Relaxed structures from a DFT study of HF adsorbed on Al/Co-terminated CoAl(110)

They can include metastable forms and reference structures, such as a clean host or a free molecule. Learned potentials proposed many of the starting structures, and made any amorphous part.

A slab (Al32Co32FH), relaxed in rev-vdW-DF2 with the first 32 atoms held:
66
Lattice="9.8332 0 0 -3.2777 9.2708 0 0 0 22.5" pbc="T T F"
Al 0 0 6
Co 2.458 0 6
Al 4.917 0 6
Co 7.375 0 6
Co -0.819 2.318 6
Al 1.639 2.318 6
Co 4.097 2.318 6
Al 6.555 2.318 6
Al -1.639 4.635 6
Co 0.819 4.635 6
Al 3.278 4.635 6
Co 5.736 4.635 6
Co -2.458 6.953 6
Al 0 6.953 6
Co 2.458 6.953 6
Al 4.917 6.953 6
Co 0.819 1.159 8.007
Al 3.278 1.159 8.007
Co 5.736 1.159 8.007
Al 8.194 1.159 8.007
Al 0 3.477 8.007
Co 2.458 3.477 8.007
Al 4.917 3.477 8.007
Co 7.375 3.477 8.007
Co -0.819 5.794 8.007
Al 1.639 5.794 8.007
Co 4.097 5.794 8.007
Al 6.555 5.794 8.007
Al -1.639 8.112 8.007
Co 0.819 8.112 8.007
Al 3.278 8.112 8.007
Co 5.736 8.112 8.007
Al 0 0 10.016
Co 2.458 0.001 9.999
Al 4.917 0 10.016
Al 1.637 2.319 10.019
Co 4.096 2.318 9.999
Al 6.554 2.315 10.021
Co 9.012 2.318 9.999
Al -1.639 4.635 10.018
Co 0.819 4.637 9.999
Al 3.278 4.635 10.016
Co 5.737 4.634 9.999
Co -2.457 6.953 9.999
Al 0.001 6.955 10.021
Co 2.46 6.953 9.999
Al 4.918 6.952 10.019
Co 4.098 9.27 9.999
Co 5.727 1.146 11.945
Co 0.813 1.157 11.938
Co 2.458 3.483 11.938
Co 7.374 3.476 11.94
Co -0.819 5.795 11.94
Co 4.097 5.788 11.938
Co 0.828 8.124 11.945
Co 5.742 8.114 11.938
Al 3.268 1.165 12.142
Al 8.187 1.157 12.148
Al 0.001 3.476 12.142
Al 4.917 3.469 12.148
Al 1.638 5.801 12.148
Al 6.554 5.795 12.142
Al -1.632 8.114 12.148
Al 3.287 8.105 12.142
H 1.624 9.248 14.109
F 1.615 9.239 15.065

A slab (Al32Co32FH), relaxed in rev-vdW-DF2 with the first 32 atoms held:
66
Lattice="9.8332 0 0 -3.2777 9.2708 0 0 0 22.5" pbc="T T F"
Al 0 0 6
Co 2.458 0 6
Al 4.917 0 6
Co 7.375 0 6
Co -0.819 2.318 6
Al 1.639 2.318 6
Co 4.097 2.318 6
Al 6.555 2.318 6
Al -1.639 4.635 6
Co 0.819 4.635 6
Al 3.278 4.635 6
Co 5.736 4.635 6
Co -2.458 6.953 6
Al 0 6.953 6
Co 2.458 6.953 6
Al 4.917 6.953 6
Co 0.819 1.159 8.007
Al 3.278 1.159 8.007
Co 5.736 1.159 8.007
Al 8.194 1.159 8.007
Al 0 3.477 8.007
Co 2.458 3.477 8.007
Al 4.917 3.477 8.007
Co 7.375 3.477 8.007
Co -0.819 5.794 8.007
Al 1.639 5.794 8.007
Co 4.097 5.794 8.007
Al 6.555 5.794 8.007
Al -1.639 8.112 8.007
Co 0.819 8.112 8.007
Al 3.278 8.112 8.007
Co 5.736 8.112 8.007
Co 2.456 0 9.999
Al 4.915 0.001 10.019
Co 7.373 0.001 9.999
Co -0.819 2.316 9.999
Al 1.639 2.318 10.018
Co 4.096 2.32 9.999
Al 6.555 2.318 10.016
Al -1.637 4.634 10.019
Co 0.821 4.636 9.999
Al 3.279 4.638 10.021
Co 5.737 4.636 9.999
Co -2.458 6.952 9.999
Al 0 6.953 10.016
Co 2.457 6.955 9.999
Al 4.916 6.953 10.017
Al 6.554 9.269 10.021
Co 0.818 1.158 11.941
Co 5.735 1.165 11.939
Co 2.459 3.478 11.94
Co 7.375 3.471 11.939
Co -0.814 5.796 11.939
Co 4.105 5.807 11.946
Co 0.813 8.111 11.939
Co 5.727 8.101 11.945
Al 3.278 1.159 12.143
Al 8.194 1.153 12.149
Al -0.001 3.477 12.143
Al 4.916 3.484 12.149
Al 1.645 5.797 12.149
Al 6.564 5.789 12.143
Al -1.646 8.111 12.148
Al 3.268 8.119 12.142
H 4.915 6.953 14.109
F 4.916 6.957 15.064

A slab (Al32Co32FH), relaxed in rev-vdW-DF2 with the first 32 atoms held:
66
Lattice="9.8332 0 0 -3.2777 9.2708 0 0 0 22.5" pbc="T T F"
Al 0 0 6
Co 2.458 0 6
Al 4.917 0 6
Co 7.375 0 6
Co -0.819 2.318 6
Al 1.639 2.318 6
Co 4.097 2.318 6
Al 6.555 2.318 6
Al -1.639 4.635 6
Co 0.819 4.635 6
Al 3.278 4.635 6
Co 5.736 4.635 6
Co -2.458 6.953 6
Al 0 6.953 6
Co 2.458 6.953 6
Al 4.917 6.953 6
Co 0.819 1.159 8.007
Al 3.278 1.159 8.007
Co 5.736 1.159 8.007
Al 8.194 1.159 8.007
Al 0 3.477 8.007
Co 2.458 3.477 8.007
Al 4.917 3.477 8.007
Co 7.375 3.477 8.007
Co -0.819 5.794 8.007
Al 1.639 5.794 8.007
Co 4.097 5.794 8.007
Al 6.555 5.794 8.007
Al -1.639 8.112 8.007
Co 0.819 8.112 8.007
Al 3.278 8.112 8.007
Co 5.736 8.112 8.007
Al 0 0 10.016
Al 4.917 0 10.018
Co 7.374 0.002 9.999
Co -0.818 2.317 9.999
Al 1.641 2.316 10.019
Co 4.099 2.317 9.999
Al 6.557 2.32 10.021
Al -1.639 4.635 10.016
Co 0.82 4.634 9.999
Al 3.278 4.635 10.016
Co 5.735 4.637 9.999
Al -0.002 6.951 10.021
Co 2.457 6.953 9.999
Al 4.915 6.954 10.019
Co 7.373 6.954 9.999
Co -0.819 9.269 9.999
Co 0.819 1.152 11.938
Co 5.737 1.159 11.94
Co 2.465 3.479 11.938
Co 7.384 3.489 11.945
Co -0.828 5.782 11.945
Co 4.091 5.792 11.939
Co 0.819 8.111 11.94
Co 5.736 8.119 11.939
Al 3.277 1.159 12.142
Al 8.194 1.166 12.148
Al 0.01 3.47 12.142
Al 4.924 3.478 12.148
Al 1.632 5.793 12.148
Al 6.547 5.801 12.142
Al -1.638 8.105 12.148
Al 3.279 8.111 12.142
H -1.624 4.641 14.113
F -1.607 4.637 15.068

A slab (Al32Co32FH), relaxed in rev-vdW-DF2 with the first 32 atoms held:
66
Lattice="9.8332 0 0 -3.2777 9.2708 0 0 0 22.5" pbc="T T F"
Al 0 0 6
Co 2.458 0 6
Al 4.917 0 6
Co 7.375 0 6
Co -0.819 2.318 6
Al 1.639 2.318 6
Co 4.097 2.318 6
Al 6.555 2.318 6
Al -1.639 4.635 6
Co 0.819 4.635 6
Al 3.278 4.635 6
Co 5.736 4.635 6
Co -2.458 6.953 6
Al 0 6.953 6
Co 2.458 6.953 6
Al 4.917 6.953 6
Co 0.819 1.159 8.007
Al 3.278 1.159 8.007
Co 5.736 1.159 8.007
Al 8.194 1.159 8.007
Al 0 3.477 8.007
Co 2.458 3.477 8.007
Al 4.917 3.477 8.007
Co 7.375 3.477 8.007
Co -0.819 5.794 8.007
Al 1.639 5.794 8.007
Co 4.097 5.794 8.007
Al 6.555 5.794 8.007
Al -1.639 8.112 8.007
Co 0.819 8.112 8.007
Al 3.278 8.112 8.007
Co 5.736 8.112 8.007
Al 0 0 10.018
Co 2.458 0.002 9.999
Al 4.917 0 10.016
Co -0.818 2.317 9.999
Al 1.641 2.32 10.021
Co 4.099 2.317 9.999
Al 6.557 2.317 10.019
Al -1.639 4.636 10.016
Co 0.819 4.637 9.999
Al 3.278 4.636 10.016
Co 5.737 4.634 9.999
Al -0.002 6.954 10.019
Co 2.457 6.954 9.999
Al 4.915 6.951 10.021
Co 7.373 6.953 9.999
Co 4.098 9.269 9.999
Co 0.82 1.16 11.94
Co 5.736 1.152 11.938
Co 2.467 3.489 11.945
Co 7.381 3.479 11.938
Co -0.826 5.792 11.938
Co 4.089 5.782 11.945
Co 0.82 8.119 11.938
Co 5.735 8.111 11.94
Al 3.277 1.166 12.148
Al 8.193 1.159 12.142
Al 0.007 3.478 12.148
Al 4.926 3.47 12.142
Al 1.63 5.801 12.142
Al 6.549 5.793 12.148
Al -1.638 8.111 12.142
Al 3.278 8.105 12.148
H 3.281 4.636 14.112
F 3.293 4.631 15.068
